Relaxed crystal structures

YNbGe (P4/nmm), relaxed in revTPSS:
{"group": "P4/nmm", "origin": 2, "cell": {"a": 4, "c": 7.821}, "sites": [["Y", "2c", 0.25, 0.25, 0.3518], ["Nb", "2a", 0.75, 0.25, 0], ["Ge", "2c", 0.25, 0.25, 0.7559]]}
